Relaxed surfaces of Hf2TiC3 (P-3m1)

Miller indices refer to the conventional cell with roughly a = 3.2 Å, c = 7.8 Å. A slab's termination, or an adsorbate's site, needn't be the most stable one. Unless it was free, the lattice is the bulk crystal's, which may come from another functional.

A (10-12) slab (12 C, 8 Hf and 4 Ti atoms), relaxed in RPBE:
24
Lattice="3.2433 0 0 0 9.703 0 0 0 21.9671" pbc="T T F"
C 0 3.234 7.474
C 0 9.599 7.531
Hf 1.622 1.565 7.568
Hf 1.622 4.894 7.621
C 0 6.53 7.603
Ti 1.622 8.04 7.737
C 1.622 1.601 9.811
Hf 0 3.254 9.844
C 1.622 7.997 9.835
Hf 0 9.653 9.849
C 1.622 4.898 9.864
Ti 0 6.439 9.881
Hf 1.622 1.623 12.118
C 0 3.279 12.133
Ti 1.622 4.836 12.086
C 0 6.378 12.103
Hf 1.622 8.021 12.123
C 0 9.675 12.157
Ti 0 3.235 14.23
Hf 0 6.382 14.346
Hf 0 0.008 14.399
C 1.622 1.677 14.436
C 1.622 4.745 14.365
C 1.622 8.041 14.493

A (10-12) slab with H added as an adsorbate (24 C, 1 H, 16 Hf and 8 Ti atoms), relaxed in RPBE with the first 24 atoms held:
49
Lattice="6.4865 0 0 0 9.703 0 0 0 21.9671" pbc="T T F"
C 0 3.234 6.224
C 3.243 3.234 6.224
Hf 1.622 1.565 6.318
Hf 4.865 1.565 6.318
C 0 9.599 6.281
C 3.243 9.599 6.281
Hf 1.622 4.894 6.371
Hf 4.865 4.894 6.371
C 0 6.53 6.353
C 3.243 6.53 6.353
Ti 1.622 8.04 6.487
Ti 4.865 8.04 6.487
C 1.622 1.601 8.561
C 4.865 1.601 8.561
Hf 0 3.254 8.594
Hf 3.243 3.254 8.594
C 1.622 4.898 8.614
C 4.865 4.898 8.614
Ti 0 6.439 8.631
Ti 3.243 6.439 8.631
C 1.622 7.997 8.585
C 4.865 7.997 8.585
Hf 0 9.653 8.599
Hf 3.243 9.653 8.599
Ti 1.622 4.841 10.834
Ti 4.865 4.847 10.815
Hf 1.622 1.629 10.885
Hf 4.865 1.618 10.863
C 0 3.276 10.89
C 3.243 3.276 10.89
C 3.245 6.376 10.854
C 6.485 6.376 10.854
Hf 1.622 8.018 10.87
Hf 4.865 8.011 10.86
C 0.004 9.678 10.923
C 3.239 9.678 10.923
Ti 3.292 3.268 12.957
Ti 6.437 3.268 12.957
C 4.865 4.744 13.11
C 1.622 4.758 13.112
Hf 0.005 6.379 13.092
Hf 3.238 6.379 13.092
Hf 3.269 9.67 13.14
Hf 6.461 9.67 13.14
C 1.622 1.665 13.237
C 4.865 1.68 13.182
C 1.622 8.035 13.242
C 4.865 8.036 13.244
H 1.622 1.956 14.323

A (10-12) slab with OH added as an adsorbate (24 C, 1 H, 16 Hf, 1 O and 8 Ti atoms), relaxed in RPBE with the first 24 atoms held:
50
Lattice="6.4865 0 0 0 9.703 0 0 0 21.9671" pbc="T T F"
C 0 3.234 6.224
C 3.243 3.234 6.224
Hf 1.622 1.565 6.318
Hf 4.865 1.565 6.318
C 0 9.599 6.281
C 3.243 9.599 6.281
Hf 1.622 4.894 6.371
Hf 4.865 4.894 6.371
C 0 6.53 6.353
C 3.243 6.53 6.353
Ti 1.622 8.04 6.487
Ti 4.865 8.04 6.487
C 1.622 1.601 8.561
C 4.865 1.601 8.561
Hf 0 3.254 8.594
Hf 3.243 3.254 8.594
C 1.622 4.898 8.614
C 4.865 4.898 8.614
Ti 0 6.439 8.631
Ti 3.243 6.439 8.631
C 1.622 7.997 8.585
C 4.865 7.997 8.585
Hf 0 9.653 8.599
Hf 3.243 9.653 8.599
Ti 1.629 4.837 10.833
Ti 4.859 4.838 10.833
C 3.243 6.378 10.841
Hf 1.606 1.605 10.886
Hf 4.882 1.605 10.886
C 0 3.275 10.882
C 3.244 3.283 10.872
C 0 6.387 10.853
Hf 1.607 8.042 10.891
Hf 4.881 8.042 10.891
C 0.001 9.679 10.862
C 3.244 9.677 10.919
Ti 3.245 3.225 12.974
Ti 0.001 3.251 12.977
C 1.615 4.757 13.094
C 4.872 4.757 13.094
Hf 0 6.383 13.099
Hf 3.244 6.39 13.091
Hf 3.245 0.008 13.161
C 1.649 1.719 13.176
C 4.839 1.719 13.177
C 1.641 8.026 13.225
C 4.847 8.026 13.224
Hf 0.002 0.021 13.491
O 0.008 0.055 15.479
H 6.468 0.748 16.149

A (10-12) slab with OH added as an adsorbate (24 C, 1 H, 16 Hf, 1 O and 8 Ti atoms), relaxed in RPBE with the first 24 atoms held:
50
Lattice="6.4865 0 0 0 9.703 0 0 0 21.9671" pbc="T T F"
C 0 3.234 6.224
C 3.243 3.234 6.224
Hf 1.622 1.565 6.318
Hf 4.865 1.565 6.318
C 0 9.599 6.281
C 3.243 9.599 6.281
Hf 1.622 4.894 6.371
Hf 4.865 4.894 6.371
C 0 6.53 6.353
C 3.243 6.53 6.353
Ti 1.622 8.04 6.487
Ti 4.865 8.04 6.487
C 1.622 1.601 8.561
C 4.865 1.601 8.561
Hf 0 3.254 8.594
Hf 3.243 3.254 8.594
C 1.622 4.898 8.614
C 4.865 4.898 8.614
Ti 0 6.439 8.631
Ti 3.243 6.439 8.631
C 1.622 7.997 8.585
C 4.865 7.997 8.585
Hf 0 9.653 8.599
Hf 3.243 9.653 8.599
Ti 1.622 4.837 10.83
Ti 4.865 4.841 10.809
C 0.006 6.38 10.836
C 3.237 6.38 10.836
Hf 1.622 1.603 10.894
Hf 4.865 1.606 10.876
C 0.006 3.282 10.869
C 3.237 3.282 10.869
Hf 1.622 8.042 10.892
Hf 4.865 8.041 10.885
C 0 9.679 10.924
C 3.243 9.679 10.924
Ti 3.256 3.249 12.961
Ti 6.474 3.249 12.961
C 4.865 1.848 13.084
C 1.622 4.754 13.075
C 4.865 4.764 13.085
Hf 3.245 6.379 13.08
Hf 6.485 6.379 13.08
C 4.865 7.925 13.127
C 1.622 1.659 13.208
Hf 3.28 0.005 13.293
Hf 6.449 0.005 13.293
C 1.622 8.065 13.256
O 4.865 0.085 14.957
H 4.865 0.994 15.307

A (10-12) slab with CO added as an adsorbate (25 C, 16 Hf, 1 O and 8 Ti atoms), relaxed in r2SCAN with the first 24 atoms held:
50
Lattice="6.4343 0 0 0 9.6268 0 0 0 21.9087" pbc="T T F"
C 0 3.209 6.238
C 3.217 3.209 6.238
Hf 1.609 1.553 6.311
Hf 4.826 1.553 6.311
C 0 9.527 6.292
C 3.217 9.527 6.292
Hf 1.609 4.856 6.364
Hf 4.826 4.856 6.364
C 0 6.478 6.365
C 3.217 6.478 6.365
Ti 1.609 7.979 6.48
Ti 4.826 7.979 6.48
C 1.609 1.589 8.539
C 4.826 1.589 8.539
Hf 0 3.23 8.573
Hf 3.217 3.23 8.573
C 1.609 4.859 8.59
C 4.826 4.859 8.59
Ti 0 6.39 8.608
Ti 3.217 6.39 8.608
C 1.609 7.937 8.564
C 4.826 7.937 8.564
Hf 0 9.579 8.578
Hf 3.217 9.579 8.578
Hf 1.609 1.616 10.809
Hf 4.826 1.606 10.83
Ti 1.609 4.801 10.804
Ti 4.826 4.822 10.764
C 3.222 6.329 10.821
C 6.43 6.329 10.821
Hf 4.826 7.942 10.812
Hf 1.609 7.957 10.83
C 0.005 3.246 10.861
C 3.212 3.246 10.861
C 0.008 9.606 10.896
C 3.209 9.606 10.896
Ti 3.31 3.28 12.904
Ti 6.341 3.28 12.904
C 1.609 4.735 13.049
C 4.826 4.71 13.036
Hf 0.01 6.332 13.038
Hf 3.208 6.332 13.038
C 4.826 1.679 13.115
Hf 3.265 9.555 13.086
Hf 6.386 9.555 13.086
C 1.609 7.978 13.169
C 4.826 7.988 13.174
C 1.609 1.664 13.277
C 1.608 1.822 14.579
O 1.606 1.954 15.751
